Relaxed structures: ZrNI on WSe2

In the stack, the two sheets are strained by up to about 3% to share a cell.

The stack (I6N6Se8W4Zr6), relaxed in r2SCAN+rVV10:
30
Lattice="6.533 0 0 -3.2665 5.6577 0 0 0 27.9432" pbc="T T F"
Se 0.001 1.886 6.984
Se 3.267 1.886 6.985
Se -1.633 4.714 6.985
Se 1.632 4.716 6.985
W 3.263 0.002 8.668
W -1.633 2.828 8.666
W 1.636 2.831 8.666
W 3.266 5.656 8.665
Se 0.006 1.885 10.341
Se -1.636 4.711 10.35
Se 1.629 4.719 10.346
Se 3.268 1.887 10.353
I 2.49 0.171 14.006
I -0.786 2.058 14.015
I 2.491 3.939 14.009
Zr 4.665 0.17 16.205
Zr 1.399 2.056 16.206
Zr -1.868 3.941 16.205
N 0.31 0.17 16.602
N 3.575 2.055 16.605
N 0.31 3.942 16.602
N 4.666 0.17 18.329
N 1.398 2.056 18.329
N -1.868 3.942 18.329
Zr 0.311 0.17 18.727
Zr 3.577 2.056 18.728
Zr 0.311 3.942 18.727
I 2.488 0.17 20.922
I -0.778 2.056 20.922
I 2.488 3.942 20.922
